Relaxed point defects in GeSe2 (Fdd2)

Each is one defect in a periodic cell, named by the atoms that it adds and removes. Nearby atoms may have rearranged, and its site needn't be the most stable one. Unless it was free, the lattice is the bulk crystal's, which may come from another functional.

In in place of one Ge atom (Ge17InSe36, charge -1), relaxed in r2SCAN:
54
Lattice="12.4078 0 0 6.2039 0 -11.1277 6.2039 11.9439 0" pbc="T T T"
Ge 10.892 8.64 -11.073
Ge 20.12 3.292 -11.039
In 12.419 11.934 -10.932
Se 19.712 5.556 -10.479
Se 11.259 6.368 -10.527
Se 13.133 3.008 -9.674
Se 17.878 8.928 -9.697
Se 11.708 9.986 -9.366
Se 6.931 1.913 -9.335
Ge 10.823 2.688 -9.275
Ge 9.294 5.979 -9.265
Ge 20.186 9.275 -9.31
Se 20.632 11.447 -8.497
Se 10.36 0.534 -8.417
Se 16.274 2.906 -7.883
Se 14.756 9.054 -7.897
Se 8.715 7.73 -7.761
Se 9.899 4.251 -7.741
Ge 13.971 3.275 -7.468
Ge 17.058 8.673 -7.484
Ge 12.413 0.005 -7.342
Se 13.51 5.484 -6.756
Se 17.519 6.464 -6.768
Se 6.981 3.077 -5.99
Se 11.633 8.819 -6.017
Se 13.043 1.773 -5.866
Se 18.011 10.158 -5.887
Ge 4.671 2.684 -5.654
Ge 13.935 9.255 -5.674
Ge 15.518 5.981 -5.581
Se 14.376 11.474 -4.984
Se 4.187 0.491 -4.906
Se 10.064 2.896 -4.063
Se 16.082 4.198 -4.106
Se 14.958 7.772 -4.114
Se 8.554 9.053 -4.097
Ge 7.758 3.291 -3.751
Ge 10.855 8.634 -3.779
Ge 12.403 11.943 -3.742
Se 7.299 5.486 -3.005
Se 11.311 6.441 -3.02
Se 11.925 10.131 -2.277
Se 6.713 1.777 -2.246
Se 17.91 8.949 -2.169
Se 13.106 2.961 -2.136
Ge 10.78 2.626 -1.792
Ge 9.309 5.971 -1.822
Ge 7.827 9.311 -1.83
Se 8.418 11.399 -1.039
Se 10.172 0.563 -0.948
Se 3.816 2.902 -0.365
Se 14.791 9.065 -0.396
Se 9.868 4.251 -0.308
Se 8.75 7.709 -0.329

In in place of one Ge atom (Ge17InSe36, charge +1), loosely relaxed in r2SCAN:
54
Lattice="12.4078 0 0 6.2039 0 -11.1277 6.2039 11.9439 0" pbc="T T T"
In 18.27 0.56 -11.063
Ge 20.153 3.345 -11.062
Se 19.782 5.659 -10.753
Se 11.339 6.414 -10.426
Se 12.387 9.97 -9.871
Se 13.109 3.097 -9.669
Se 17.87 8.853 -9.675
Se 6.918 2.029 -9.29
Ge 10.814 2.696 -9.297
Ge 9.258 6.028 -9.333
Ge 20.16 9.32 -9.304
Se 20.56 11.546 -8.654
Se 10.34 0.572 -8.366
Se 16.242 2.921 -7.853
Se 9.77 4.262 -7.835
Se 8.756 7.789 -7.808
Se 14.83 9.036 -7.763
Ge 13.951 3.33 -7.451
Ge 17.134 8.651 -7.415
Ge 12.422 0.076 -7.339
Se 13.545 5.551 -6.765
Se 17.595 6.495 -6.569
Se 6.926 3.068 -6.036
Se 11.686 8.921 -5.939
Se 18.135 10.187 -5.905
Se 13.058 1.815 -5.848
Ge 4.627 2.689 -5.623
Ge 14.001 9.279 -5.551
Ge 15.516 6.012 -5.509
Se 14.437 11.494 -4.865
Se 4.188 0.5 -4.825
Se 10.062 2.977 -4.206
Se 16.042 4.193 -4.071
Se 14.882 7.732 -3.977
Se 8.639 9.295 -3.961
Ge 7.738 3.323 -3.843
Ge 6.23 0.061 -3.687
Ge 10.935 8.698 -3.692
Se 7.318 5.521 -3.103
Se 11.343 6.465 -3.026
Se 17.892 8.792 -2.385
Se 6.749 1.88 -2.242
Se 11.931 10.222 -2.169
Se 13.051 2.499 -2.027
Ge 10.628 2.593 -1.949
Ge 9.327 5.896 -1.908
Ge 7.753 9.016 -1.812
Se 9.878 0.517 -1.133
Se 3.809 2.828 -0.408
Se 9.908 4.196 -0.389
Se 14.877 9.225 -0.392
Se 8.713 7.505 -0.302
Ge 4.711 8.541 -0.175
Se 7.942 10.836 -0.187

In in place of one Ge atom (Ge17InSe36, atomic moments summing to 0.6 μB), relaxed in r2SCAN:
54
Lattice="12.4078 0 0 6.2039 0 -11.1277 6.2039 11.9439 0" pbc="T T T"
Ge 20.111 3.209 -10.93
Se 11.014 6.242 -10.909
In 12.3 11.897 -10.858
Se 19.59 5.446 -10.351
Se 13.169 3.011 -9.66
Se 17.891 8.906 -9.693
Se 11.846 9.747 -9.48
Ge 9.267 5.945 -9.327
Ge 20.194 9.303 -9.347
Se 6.977 1.776 -9.236
Ge 10.866 2.69 -9.235
Se 20.66 11.448 -8.477
Se 10.392 0.536 -8.386
Se 8.838 7.768 -7.866
Se 14.786 9.091 -7.857
Se 16.3 2.902 -7.836
Se 9.949 4.301 -7.744
Ge 17.086 8.671 -7.468
Ge 13.993 3.289 -7.448
Ge 12.446 0.011 -7.313
Se 17.517 6.447 -6.79
Se 13.515 5.494 -6.731
Se 11.669 8.85 -5.985
Se 7.004 3.119 -5.935
Se 18.047 10.15 -5.875
Se 13.061 1.788 -5.844
Ge 4.693 2.71 -5.602
Ge 15.527 5.994 -5.564
Ge 13.972 9.279 -5.63
Se 4.203 0.513 -4.871
Se 14.398 11.495 -4.92
Se 16.088 4.225 -4.07
Se 14.975 7.776 -4.084
Se 8.574 9.069 -4.125
Se 10.074 2.933 -3.985
Ge 10.878 8.667 -3.755
Ge 6.209 0.029 -3.699
Ge 7.756 3.314 -3.691
Se 11.324 6.477 -2.979
Se 7.295 5.494 -2.887
Se 17.875 8.972 -2.287
Se 6.708 1.804 -2.191
Se 11.879 10.18 -2.231
Se 13.119 2.794 -2.036
Ge 7.785 9.298 -1.893
Ge 9.329 6.021 -1.778
Ge 10.748 2.635 -1.719
Se 8.274 11.474 -1.154
Se 10.064 0.597 -0.841
Se 14.754 9.189 -0.457
Se 3.803 2.886 -0.312
Se 8.714 7.79 -0.313
Se 9.933 4.319 -0.241
Ge 4.617 8.574 -0.091

Mn in place of one Ge atom (Ge17MnSe36, charge +3, atomic moments summing to 2.4 μB), loosely relaxed in r2SCAN:
54
Lattice="12.4078 0 0 6.2039 0 -11.1277 6.2039 11.9439 0" pbc="T T T"
Se 11.502 6.653 -10.306
Se 12.316 10.445 -10.064
Se 13.212 3.182 -9.758
Se 17.842 8.915 -9.677
Se 6.863 2.03 -9.561
Ge 10.921 2.665 -9.486
Ge 9.343 6.024 -9.482
Ge 20.142 9.28 -9.275
Se 10.444 0.554 -8.541
Se 20.656 11.442 -8.464
Se 9.667 4.133 -8.083
Se 8.645 7.615 -7.86
Se 16.335 2.836 -7.824
Se 14.761 9.026 -7.777
Ge 14.04 3.319 -7.526
Ge 17.089 8.695 -7.43
Ge 12.433 0.082 -7.345
Se 13.626 5.575 -6.896
Se 17.607 6.57 -6.509
Se 11.607 8.915 -5.997
Se 13.007 1.899 -5.919
Se 6.933 3.027 -5.862
Se 18.02 10.249 -5.892
Ge 4.608 2.668 -5.551
Ge 13.906 9.264 -5.574
Ge 15.533 6 -5.514
Se 14.364 11.466 -4.836
Se 4.112 0.542 -4.631
Se 15.942 4.174 -4.054
Se 8.557 9.3 -4.083
Se 10.032 2.878 -3.97
Se 14.784 7.695 -4.013
Ge 10.829 8.661 -3.773
Ge 7.697 3.21 -3.632
Ge 12.375 11.901 -3.597
Se 11.149 6.365 -3.283
Se 7.198 5.342 -2.749
Se 17.827 8.91 -2.419
Se 11.845 10.074 -2.161
Se 6.853 1.641 -2.054
Se 13.029 2.24 -1.975
Ge 7.711 9.085 -1.921
Ge 9.312 5.915 -1.846
Ge 10.623 2.675 -1.707
Se 9.996 0.712 -0.57
Se 3.936 2.676 -0.613
Se 8.726 7.657 -0.358
Se 14.843 9.268 -0.383
Mn 12.31 0.609 -0.238
Se 10.201 4.433 -0.22
Ge 4.704 8.68 -0.193
Se 8.022 10.941 -0.24
Ge 14.138 3.333 -0.057
Se 13.854 5.682 -0.022

Mn in place of one Ge atom (Ge17MnSe36, charge +1, atomic moments summing to 2.2 μB), relaxed in r2SCAN:
54
Lattice="12.4078 0 0 6.2039 0 -11.1277 6.2039 11.9439 0" pbc="T T T"
Mn 20.19 3.302 -11.091
Se 19.851 5.446 -10.436
Se 11.371 6.447 -10.414
Se 6.861 1.772 -9.659
Se 13.191 3.046 -9.706
Se 17.837 8.829 -9.688
Se 11.878 10.112 -9.682
Ge 20.135 9.239 -9.324
Ge 10.909 2.697 -9.219
Ge 9.426 5.992 -9.155
Se 10.396 0.501 -8.557
Se 20.608 11.439 -8.608
Se 16.314 2.875 -7.827
Se 14.753 9.06 -7.814
Se 10.006 4.253 -7.655
Se 8.69 7.734 -7.735
Ge 14.01 3.292 -7.48
Ge 17.05 8.642 -7.449
Ge 18.629 11.94 -7.392
Se 13.541 5.484 -6.742
Se 17.546 6.476 -6.641
Se 11.65 8.871 -5.976
Se 13.016 1.781 -5.932
Se 6.979 3.052 -5.931
Se 18.033 10.175 -5.92
Ge 4.673 2.656 -5.582
Ge 13.95 9.254 -5.584
Ge 15.517 5.971 -5.514
Se 4.177 0.492 -4.781
Se 14.412 11.435 -4.798
Se 8.539 9.042 -4.173
Se 16.086 4.181 -4.054
Se 10.076 2.883 -4.029
Se 14.881 7.713 -4.029
Ge 10.837 8.645 -3.758
Ge 7.756 3.278 -3.697
Ge 12.4 11.929 -3.638
Se 7.265 5.471 -2.968
Se 11.283 6.448 -2.996
Se 17.807 8.836 -2.336
Se 11.778 10.151 -2.183
Se 6.788 1.755 -2.143
Se 13.145 3.065 -2.099
Ge 7.704 9.256 -1.966
Ge 10.801 2.717 -1.781
Ge 9.272 6.01 -1.816
Se 8.098 11.509 -1.344
Se 10.294 0.581 -0.895
Se 8.668 7.795 -0.36
Se 14.732 8.968 -0.421
Se 3.831 3.088 -0.306
Se 9.868 4.288 -0.281
Ge 4.644 8.627 -0.104
Ge 6.198 11.919 -0.005

Mn in place of one Ge atom (Ge17MnSe36, charge -1, atomic moments summing to 3.8 μB), loosely relaxed in r2SCAN:
54
Lattice="12.4078 0 0 6.2039 0 -11.1277 6.2039 11.9439 0" pbc="T T T"
Ge 10.937 8.843 -11.121
Ge 7.827 3.174 -10.795
Se 19.822 5.504 -10.594
Se 11.398 6.633 -10.355
Se 17.868 9.023 -9.826
Se 13.24 3.013 -9.647
Se 11.776 10.398 -9.617
Ge 20.169 9.292 -9.351
Ge 10.928 2.726 -9.252
Ge 9.357 6.043 -9.302
Se 7.112 1.761 -9.154
Se 20.67 11.439 -8.49
Se 10.38 0.589 -8.397
Se 14.686 9.137 -8.1
Se 16.353 2.875 -7.783
Se 9.982 4.331 -7.762
Se 8.583 7.706 -7.785
Ge 16.972 8.688 -7.654
Ge 14.034 3.241 -7.42
Ge 18.637 11.929 -7.362
Se 17.37 6.406 -7.124
Se 13.452 5.424 -6.696
Se 11.568 8.717 -6.255
Se 17.946 10.097 -5.995
Ge 13.848 9.27 -5.882
Se 13.078 1.725 -5.844
Se 7.01 3.002 -5.798
Ge 15.515 6.022 -5.686
Ge 4.673 2.706 -5.524
Se 14.11 11.558 -5.342
Se 4.039 0.582 -4.67
Se 15.029 7.907 -4.323
Se 8.496 9.317 -4.186
Se 16.097 4.341 -4.094
Ge 10.735 8.584 -4.027
Se 10.042 2.817 -3.783
Ge 12.34 11.846 -3.78
Se 10.866 6.256 -3.61
Ge 7.704 3.134 -3.526
Se 7.115 5.214 -2.568
Se 12.03 9.865 -2.505
Se 17.956 9.053 -2.222
Se 6.777 1.472 -2.113
Ge 9.262 5.934 -1.874
Ge 7.87 9.435 -1.865
Se 13.045 2.236 -1.716
Ge 10.667 2.613 -1.484
Se 8.529 11.289 -0.678
Se 8.88 7.783 -0.488
Se 10.094 0.7 -0.352
Se 14.802 9.04 -0.421
Se 3.901 2.927 -0.326
Se 10.191 4.539 -0.201
Mn 12.514 0.272 -0.026

Mn in place of one Ge atom (Ge17MnSe36, charge -3, atomic moments summing to 3.9 μB), loosely relaxed in r2SCAN:
54
Lattice="12.4078 0 0 6.2039 0 -11.1277 6.2039 11.9439 0" pbc="T T T"
Ge 20.138 3.26 -11.086
Mn 6.232 0.016 -10.894
Ge 10.941 8.709 -10.939
Se 19.88 5.596 -10.678
Se 11.359 6.457 -10.257
Se 13.134 3.004 -9.698
Se 17.85 8.947 -9.675
Se 6.91 1.945 -9.395
Ge 10.823 2.663 -9.295
Ge 20.158 9.256 -9.253
Se 11.662 10.141 -9.298
Ge 9.297 5.983 -9.219
Se 20.631 11.449 -8.485
Se 10.372 0.509 -8.403
Se 16.318 2.861 -7.948
Se 14.713 9.069 -7.933
Se 9.825 4.189 -7.751
Se 8.597 7.664 -7.678
Ge 14.024 3.301 -7.505
Ge 17.024 8.687 -7.448
Ge 12.427 0.036 -7.304
Se 13.594 5.59 -6.981
Se 17.532 6.476 -6.681
Se 6.938 3.085 -6.026
Se 11.542 8.79 -6.033
Se 13.06 1.82 -5.861
Se 18.033 10.194 -5.857
Ge 4.617 2.669 -5.662
Ge 13.847 9.292 -5.723
Ge 15.477 6.026 -5.593
Se 14.201 11.6 -5.251
Se 4.112 0.491 -4.794
Se 10.083 2.854 -4.131
Se 15.941 4.217 -4.148
Se 14.874 7.795 -4.132
Se 8.56 9.066 -3.978
Ge 6.188 0.037 -3.763
Ge 7.784 3.276 -3.809
Ge 10.869 8.62 -3.755
Se 7.397 5.526 -3.179
Se 11.353 6.442 -2.929
Se 6.763 1.784 -2.253
Se 12.079 10.107 -2.325
Se 13.114 3.04 -2.202
Se 17.932 8.863 -2.069
Ge 10.819 2.491 -1.853
Ge 9.31 5.944 -1.813
Ge 7.833 9.33 -1.691
Se 10.283 0.44 -1.026
Se 8.447 11.343 -0.835
Se 3.845 2.849 -0.399
Se 9.794 4.118 -0.41
Se 8.724 7.616 -0.264
Se 14.82 9.01 -0.312

Mn in place of one Ge atom (Ge17MnSe36, charge -2, atomic moments summing to 4.5 μB), relaxed in r2SCAN:
54
Lattice="12.4078 0 0 6.2039 0 -11.1277 6.2039 11.9439 0" pbc="T T T"
Ge 6.187 0.061 -10.979
Mn 20.13 3.242 -11.001
Se 11.242 6.443 -10.379
Se 19.634 5.549 -10.237
Se 11.91 10.038 -9.721
Se 13.184 2.999 -9.593
Se 17.839 8.899 -9.648
Se 6.953 1.5 -9.354
Ge 10.842 2.733 -9.276
Ge 20.159 9.256 -9.291
Ge 9.206 5.974 -9.186
Se 20.573 11.485 -8.616
Se 10.351 0.587 -8.342
Se 16.319 2.903 -7.87
Se 14.764 9.004 -7.801
Se 10.013 4.306 -7.664
Se 8.776 7.838 -7.712
Ge 14.019 3.236 -7.412
Ge 17.076 8.668 -7.426
Ge 12.416 0.038 -7.346
Se 13.546 5.442 -6.673
Se 17.557 6.49 -6.626
Se 7.022 3.065 -6.011
Se 11.651 8.889 -6.017
Se 18.029 10.186 -5.871
Se 13.142 1.709 -5.801
Ge 4.727 2.675 -5.661
Ge 13.954 9.224 -5.582
Ge 15.534 5.945 -5.493
Se 4.264 0.468 -4.937
Se 14.474 11.399 -4.816
Se 8.514 9.087 -4.197
Se 10.076 2.844 -4.091
Se 16.154 4.149 -4.058
Se 14.861 7.684 -4.008
Ge 7.799 3.276 -3.773
Ge 10.81 8.658 -3.799
Ge 12.435 11.919 -3.705
Se 11.278 6.459 -3.08
Se 7.291 5.477 -3.037
Se 6.711 1.792 -2.263
Se 13.147 3.043 -2.255
Se 17.791 8.709 -2.346
Se 11.805 10.15 -2.238
Ge 7.648 9.318 -1.977
Ge 10.925 2.71 -1.854
Ge 9.286 6.011 -1.852
Se 7.94 11.587 -1.459
Se 10.304 0.653 -0.845
Se 9.862 4.282 -0.364
Se 8.728 7.849 -0.439
Se 14.729 9.11 -0.41
Se 3.948 2.923 -0.315
Ge 4.613 8.591 -0.093

Mn in place of one Ge atom (Ge17MnSe36, atomic moments summing to 2.9 μB), relaxed in r2SCAN:
54
Lattice="12.4078 0 0 6.2039 0 -11.1277 6.2039 11.9439 0" pbc="T T T"
Se 19.919 5.463 -10.369
Se 11.423 6.51 -10.277
Se 6.932 1.707 -9.663
Se 13.195 3.044 -9.663
Se 17.851 8.822 -9.664
Se 11.909 10.154 -9.709
Ge 20.152 9.231 -9.286
Ge 10.896 2.75 -9.205
Ge 9.438 6.007 -9.093
Se 20.582 11.459 -8.639
Se 10.383 0.561 -8.474
Se 16.327 2.884 -7.836
Se 14.764 9.047 -7.806
Se 8.714 7.772 -7.674
Se 10.064 4.289 -7.582
Ge 14.026 3.27 -7.458
Ge 12.426 0.026 -7.38
Ge 17.063 8.646 -7.431
Se 13.556 5.469 -6.727
Se 17.562 6.488 -6.603
Se 6.968 3.054 -5.966
Se 11.655 8.867 -5.996
Se 13.069 1.763 -5.881
Se 18.051 10.185 -5.913
Ge 4.674 2.659 -5.598
Ge 13.951 9.245 -5.58
Ge 15.525 5.963 -5.498
Se 4.178 0.479 -4.828
Se 14.407 11.435 -4.816
Se 8.532 9.033 -4.191
Se 10.017 2.874 -4.067
Se 16.096 4.17 -4.044
Se 14.869 7.704 -4.015
Ge 10.829 8.634 -3.779
Ge 7.722 3.282 -3.728
Ge 12.392 11.935 -3.658
Se 7.245 5.469 -2.964
Se 11.267 6.435 -3.034
Se 17.79 8.76 -2.324
Se 6.732 1.774 -2.169
Se 13.094 2.913 -2.219
Se 11.792 10.14 -2.214
Ge 7.675 9.258 -1.985
Ge 10.8 2.682 -1.839
Ge 9.269 5.995 -1.826
Se 7.978 11.536 -1.464
Se 10.218 0.571 -0.932
Se 8.698 7.813 -0.395
Se 14.758 8.954 -0.378
Se 3.864 3.104 -0.258
Se 9.884 4.272 -0.318
Ge 4.674 8.624 -0.065
Ge 12.341 0.043 -0.028
Mn 13.951 3.309 -0.032

Mn in place of one Ge atom (Ge17MnSe36, charge +2, atomic moments summing to 3 μB), relaxed in r2SCAN:
54
Lattice="12.4078 0 0 6.2039 0 -11.1277 6.2039 11.9439 0" pbc="T T T"
Se 11.513 6.661 -10.301
Se 12.317 10.447 -10.066
Se 13.225 3.166 -9.769
Se 17.855 8.9 -9.673
Se 6.841 2.03 -9.562
Ge 10.946 2.637 -9.486
Ge 9.352 6.032 -9.477
Ge 20.145 9.278 -9.259
Se 10.463 0.51 -8.593
Se 20.67 11.429 -8.444
Se 9.688 4.127 -8.105
Se 8.661 7.615 -7.85
Se 16.314 2.829 -7.793
Se 14.776 9.073 -7.796
Ge 14.017 3.336 -7.515
Ge 17.082 8.68 -7.425
Ge 12.427 0.061 -7.347
Se 13.625 5.58 -6.912
Se 17.587 6.538 -6.556
Se 11.625 8.923 -6.016
Se 12.984 1.885 -5.936
Se 18.01 10.24 -5.885
Se 6.918 3.052 -5.835
Ge 13.931 9.27 -5.584
Ge 4.6 2.674 -5.523
Ge 15.51 6.021 -5.527
Se 14.377 11.451 -4.803
Se 4.125 0.541 -4.603
Se 15.956 4.211 -4.051
Se 8.56 9.344 -4.1
Se 14.822 7.728 -4.017
Se 10.007 2.889 -3.94
Ge 10.83 8.667 -3.799
Ge 7.667 3.205 -3.601
Ge 12.393 11.877 -3.586
Se 11.047 6.351 -3.396
Se 7.161 5.311 -2.664
Se 17.838 8.889 -2.425
Se 11.834 10.05 -2.15
Se 6.854 1.614 -2.027
Se 13.025 2.257 -1.982
Ge 9.301 5.907 -1.858
Ge 7.72 9.102 -1.941
Ge 10.623 2.699 -1.687
Se 9.982 0.738 -0.551
Se 3.934 2.67 -0.606
Se 8.775 7.686 -0.398
Se 14.846 9.254 -0.371
Mn 12.31 0.612 -0.254
Se 10.208 4.456 -0.209
Ge 4.707 8.676 -0.2
Se 8.023 10.941 -0.243
Ge 14.142 3.328 -0.047
Se 13.881 5.679 -0.027

Ga in place of one Ge atom (GaGe17Se36, charge -1), relaxed in r2SCAN:
54
Lattice="12.4078 0 0 6.2039 0 -11.1277 6.2039 11.9439 0" pbc="T T T"
Ge 20.157 3.272 -11.073
Ge 10.884 8.685 -11.067
Ga 6.229 0.009 -10.987
Se 19.733 5.519 -10.439
Se 11.319 6.476 -10.314
Se 13.141 3.034 -9.656
Se 17.826 8.89 -9.713
Se 6.905 1.792 -9.481
Se 11.775 10.157 -9.5
Ge 10.829 2.711 -9.259
Ge 20.131 9.269 -9.315
Ge 9.288 6 -9.2
Se 20.571 11.494 -8.655
Se 10.335 0.564 -8.395
Se 16.298 2.91 -7.856
Se 14.744 9.054 -7.886
Se 9.896 4.25 -7.704
Se 8.626 7.75 -7.717
Ge 13.995 3.287 -7.454
Ge 17.046 8.68 -7.481
Ge 12.417 0.028 -7.382
Se 13.523 5.497 -6.753
Se 17.532 6.506 -6.674
Se 6.975 3.049 -5.98
Se 11.598 8.803 -6.019
Se 13.082 1.757 -5.874
Se 18.059 10.169 -5.929
Ge 13.897 9.256 -5.671
Ge 4.665 2.694 -5.616
Ge 15.507 6.004 -5.543
Se 14.308 11.499 -5.057
Se 4.133 0.535 -4.8
Se 10.096 2.862 -4.095
Se 16.094 4.226 -4.075
Se 14.886 7.781 -4.082
Se 8.534 9.056 -4.089
Ge 7.798 3.273 -3.753
Ge 10.833 8.636 -3.773
Ge 6.189 0.023 -3.724
Se 7.339 5.488 -3.068
Se 11.334 6.477 -2.944
Se 11.921 10.136 -2.284
Se 6.787 1.765 -2.215
Se 13.145 3.062 -2.182
Se 17.863 8.852 -2.187
Ge 10.844 2.625 -1.83
Ge 9.304 5.976 -1.81
Ge 7.756 9.303 -1.836
Se 8.242 11.436 -1.074
Se 10.358 0.535 -0.957
Se 3.862 2.926 -0.362
Se 14.771 9.017 -0.384
Se 9.852 4.207 -0.339
Se 8.699 7.713 -0.318

Ga in place of one Ge atom (GaGe17Se36, charge +1), loosely relaxed in r2SCAN:
54
Lattice="12.4078 0 0 6.2039 0 -11.1277 6.2039 11.9439 0" pbc="T T T"
Ge 18.595 0.151 -11.073
Ge 11.025 8.723 -10.739
Se 6.792 2.062 -9.788
Se 17.812 8.85 -9.752
Se 13.338 3.111 -9.633
Ge 11.051 2.644 -9.368
Se 11.884 6.92 -9.433
Se 11.533 10.613 -9.41
Se 10.585 0.359 -9.082
Ge 20.074 8.967 -9.091
Ge 9.773 5.967 -8.997
Se 20.672 11.151 -8.417
Se 14.517 9.241 -8.067
Se 9.912 3.971 -7.774
Se 16.19 2.874 -7.554
Se 8.263 7.168 -7.626
Ge 16.759 8.63 -7.616
Ge 18.549 11.768 -7.519
Ge 13.863 3.201 -7.317
Se 16.994 6.327 -7.193
Se 13.19 5.262 -6.345
Se 11.415 8.722 -6.076
Se 12.726 1.598 -5.991
Se 17.773 10.077 -6.028
Ge 13.688 9.347 -5.834
Se 6.821 3.021 -5.748
Ge 15.299 6.044 -5.564
Ge 4.519 2.796 -5.3
Se 13.918 11.639 -5.325
Se 3.924 0.743 -4.301
Se 14.89 7.99 -4.279
Se 9.954 2.995 -4.151
Se 8.41 9.182 -4.005
Se 16.169 4.573 -3.9
Ge 10.714 8.651 -3.816
Ge 6.09 0.046 -3.628
Ge 7.694 3.263 -3.553
Se 11.162 6.429 -3.149
Se 7.197 5.416 -2.71
Se 13.199 3.268 -2.627
Se 11.942 10.043 -2.327
Se 6.95 1.596 -2.018
Ge 10.974 2.736 -2.029
Se 17.862 8.869 -1.884
Ge 9.317 5.911 -1.75
Ge 7.796 9.256 -1.721
Se 10.653 0.449 -1.514
Se 8.305 11.343 -0.718
Ga 14.04 3.118 -0.46
Se 4.083 3.308 -0.492
Se 10.092 4.159 -0.335
Se 8.844 7.707 -0.269
Se 15.239 5.511 -0.156
Se 14.86 8.444 -0.093

Ga in place of one Ge atom (GaGe17Se36, atomic moments summing to 0.6 μB), relaxed in r2SCAN:
54
Lattice="12.4078 0 0 6.2039 0 -11.1277 6.2039 11.9439 0" pbc="T T T"
Ge 20.169 3.236 -11.083
Ge 10.859 8.651 -11.106
Ga 6.122 0.041 -10.941
Se 19.718 5.485 -10.472
Se 11.295 6.431 -10.415
Se 13.175 3.022 -9.671
Se 17.842 8.88 -9.689
Se 11.807 10.097 -9.517
Se 6.945 1.767 -9.445
Ge 10.868 2.677 -9.284
Ge 20.146 9.247 -9.301
Ge 9.291 5.974 -9.238
Se 20.605 11.445 -8.567
Se 10.374 0.506 -8.474
Se 16.297 2.885 -7.841
Se 9.887 4.211 -7.753
Se 14.736 9.052 -7.849
Se 8.679 7.72 -7.738
Ge 13.992 3.276 -7.454
Ge 17.039 8.655 -7.464
Ge 12.414 0.007 -7.356
Se 13.508 5.476 -6.732
Se 17.512 6.465 -6.705
Se 6.986 3.067 -5.963
Se 11.612 8.847 -5.971
Se 13.037 1.768 -5.874
Se 18.028 10.156 -5.907
Ge 4.677 2.69 -5.603
Ge 13.92 9.265 -5.625
Ge 15.501 5.984 -5.535
Se 14.382 11.48 -4.943
Se 4.18 0.519 -4.802
Se 10.102 2.893 -4.075
Se 16.092 4.209 -4.065
Se 14.906 7.759 -4.066
Se 8.551 9.141 -4.049
Ge 6.222 0.035 -3.686
Ge 7.798 3.3 -3.739
Ge 10.853 8.681 -3.725
Se 7.331 5.512 -3.029
Se 11.333 6.51 -2.914
Se 6.804 1.796 -2.194
Se 13.152 2.931 -2.174
Se 17.852 8.905 -2.211
Se 11.907 10.18 -2.222
Ge 10.818 2.637 -1.813
Ge 9.308 5.987 -1.796
Ge 7.742 9.281 -1.813
Se 10.28 0.555 -0.922
Se 8.208 11.418 -0.938
Se 3.866 2.895 -0.379
Se 14.758 9.05 -0.389
Se 9.898 4.242 -0.308
Se 8.665 7.706 -0.284

As in place of one Se atom (AsGe18Se35, charge +1), relaxed in r2SCAN:
54
Lattice="12.4078 0 0 6.2039 0 -11.1277 6.2039 11.9439 0" pbc="T T T"
Ge 24.69 11.876 -11.075
Ge 20.059 3.219 -10.912
Se 10.912 6.346 -10.728
Se 19.426 5.328 -10.03
Se 11.787 9.96 -9.766
Se 17.643 8.667 -9.675
Se 13.003 3.046 -9.596
Se 6.848 1.513 -9.459
Ge 19.928 9.296 -9.467
Ge 9.128 6.044 -9.192
Se 20.154 11.612 -9.071
Ge 10.723 2.779 -9.03
Se 16.297 2.817 -8.157
Se 10.184 0.702 -8.036
Se 8.698 7.977 -7.877
Se 9.894 4.472 -7.559
Ge 14.045 3.239 -7.48
Se 14.753 9.046 -7.486
Ge 17.079 8.641 -7.38
Ge 12.37 0.084 -7.343
Se 13.723 5.524 -6.986
Se 17.608 6.556 -6.347
As 7.289 2.547 -6.205
Ge 17.336 3.053 -6.08
Se 18.236 10.134 -5.945
Se 13.305 1.691 -5.84
Se 5.704 0.66 -5.678
Se 11.75 9.087 -5.708
Ge 15.505 5.889 -5.475
Ge 14.066 9.124 -5.215
Se 16.12 3.91 -4.274
Se 10.261 2.764 -4.117
Se 8.523 9.038 -4.111
Se 14.886 11.045 -4.075
Ge 7.962 3.273 -3.898
Se 14.74 7.349 -3.784
Se 7.6 5.582 -3.567
Ge 6.599 0.031 -3.473
Ge 10.81 8.851 -3.546
Se 11.409 6.746 -2.652
Se 17.65 8.779 -2.439
Se 6.918 1.976 -2.192
Se 11.421 10.661 -2.089
Se 13.127 3.059 -2.034
Ge 7.513 9.243 -1.962
Ge 9.259 6.078 -1.898
Ge 10.804 2.713 -1.815
Se 7.89 11.511 -1.427
Se 10.195 0.652 -0.816
Se 14.532 9.158 -0.568
Se 9.66 4.263 -0.425
Se 8.373 7.685 -0.384
Ge 16.818 8.608 -0.218
Se 3.757 2.907 -0.144

As in place of one Se atom (AsGe18Se35, atomic moments summing to 0.5 μB), relaxed in r2SCAN:
54
Lattice="12.4078 0 0 6.2039 0 -11.1277 6.2039 11.9439 0" pbc="T T T"
Ge 6.215 0.063 -11.08
Ge 10.899 8.697 -11.056
As 19.761 5.664 -10.689
Se 11.442 6.594 -10.143
Se 6.807 1.878 -9.662
Se 13.174 3.079 -9.691
Se 17.831 8.901 -9.691
Se 11.748 10.315 -9.542
Ge 10.858 2.695 -9.367
Ge 9.308 6.012 -9.254
Ge 20.134 9.224 -9.243
Se 20.604 11.439 -8.582
Se 10.393 0.522 -8.546
Se 14.714 9.034 -7.878
Se 16.27 2.895 -7.816
Se 9.81 4.164 -7.825
Se 8.599 7.671 -7.675
Ge 13.962 3.28 -7.457
Ge 17.015 8.665 -7.476
Ge 12.399 0.001 -7.395
Se 13.483 5.463 -6.689
Se 17.496 6.485 -6.693
Se 6.944 3.041 -5.968
Se 11.594 8.843 -6.008
Se 13.023 1.748 -5.903
Se 17.987 10.178 -5.919
Ge 13.899 9.256 -5.657
Ge 4.639 2.696 -5.575
Ge 15.487 5.996 -5.528
Se 14.344 11.477 -4.989
Se 4.144 0.549 -4.717
Se 10.081 2.932 -4.173
Se 14.897 7.785 -4.07
Se 8.524 9.091 -4.074
Se 16.127 4.259 -4.037
Ge 7.781 3.279 -3.754
Ge 10.833 8.667 -3.764
Ge 6.214 0.011 -3.68
Se 7.309 5.464 -2.984
Se 11.309 6.481 -2.996
Se 13.211 3.023 -2.366
Se 6.899 1.73 -2.18
Se 17.854 8.881 -2.174
Se 11.891 10.142 -2.23
Ge 10.909 2.696 -1.958
Ge 9.316 5.964 -1.816
Ge 7.759 9.258 -1.832
Se 10.455 0.505 -1.201
Se 8.254 11.417 -1.018
Se 3.921 2.874 -0.49
Se 9.956 4.192 -0.366
Se 8.726 7.707 -0.31
Se 14.769 8.929 -0.332
Ge 14.018 3.344 -0.138
